Relaxed point defects in WN4Na6 (P42/nmc)

Each is one defect in a periodic cell, named by the atoms that it adds and removes. Nearby atoms may have rearranged, and its site needn't be the most stable one. Unless it was free, the lattice is the bulk crystal's, which may come from another functional.

One N vacancy (N31Na48W8, net moment 1 μB), relaxed in r2SCAN:
87
Lattice="0 0 -11.4912 -7.4343 7.4343 -5.7456 14.8686 0 11.4912" pbc="T T T"
Na -3.729 7.375 -13.616
N -5.83 7.428 -12.489
N -1.61 7.417 -12.53
Na -2.054 2.243 -11.493
Na -2.241 5.272 -11.455
N 0 5.92 -10.442
N -3.743 5.354 -9.603
Na 0 3.894 -9.289
Na -1.537 1.553 -8.563
Na 1.537 1.553 -8.563
W -3.705 3.723 -8.624
W 3.705 3.723 -8.624
Na -1.561 5.95 -8.623
Na 1.561 5.95 -8.623
N -2.117 3.754 -7.579
N 2.117 3.754 -7.579
Na 0 3.807 -6.471
Na 5.218 2.133 -5.778
Na -2.159 2.223 -5.725
Na 2.159 2.223 -5.725
Na 5.142 5.069 -5.75
Na -2.191 5.315 -5.746
Na 2.191 5.315 -5.746
Na 3.588 0.007 -4.997
N 7.434 5.512 -4.853
N 7.434 1.642 -4.787
N 0 5.844 -4.758
N 0 1.596 -4.704
N 3.702 2.118 -3.883
N -3.726 5.335 -3.877
N 3.726 5.335 -3.877
Na 7.434 3.621 -3.551
Na 0 3.72 -3.623
Na 5.889 1.517 -2.918
Na 8.979 1.517 -2.918
W -3.717 3.726 -2.872
W 3.717 3.726 -2.872
Na -1.553 5.937 -2.929
Na 1.553 5.937 -2.929
Na 5.931 5.881 -2.899
Na 8.937 5.881 -2.899
Na -1.516 1.549 -2.824
Na 1.516 1.549 -2.824
Na 3.725 0.022 -2.127
Na 11.144 0.022 -2.127
Na 3.729 7.375 -2.124
N 5.327 3.71 -1.866
N 9.541 3.71 -1.866
N -2.107 3.753 -1.872
N 2.107 3.753 -1.872
N 5.834 0.028 -1.032
N 9.034 0.028 -1.032
N 1.61 7.417 -1.038
N 5.83 7.428 -0.998
N 1.659 0.002 -0.903
N 13.21 0.002 -0.903
Na 0 4.209 -0.846
Na 7.434 3.601 -0.711
W 7.434 0.027 -0.019
Na 2.054 2.243 -0.002
Na 5.185 2.165 -0.014
Na 9.684 2.165 -0.014
Na 5.283 5.217 0.013
Na 9.586 5.217 0.013
Na 2.241 5.272 0.036
W 7.434 7.43 0.021
Na 3.543 0.012 0.755
Na 11.325 0.012 0.755
N 7.434 1.632 0.991
N 7.434 5.833 1.035
N 3.65 2.128 1.838
N 11.219 2.128 1.838
N 3.743 5.354 1.888
Na 7.434 3.713 2.162
Na 5.874 1.516 2.83
Na 8.994 1.516 2.83
Na 5.914 5.88 2.922
Na 8.954 5.88 2.922
N 5.314 3.662 3.851
N 9.554 3.662 3.851
Na 7.434 3.626 5.01
W 7.434 7.03 5.615
W 7.434 0.03 5.718
Na 9.651 2.133 5.714
Na 9.726 5.069 5.742
Na 11.281 0.007 6.494
N 11.167 2.118 7.608
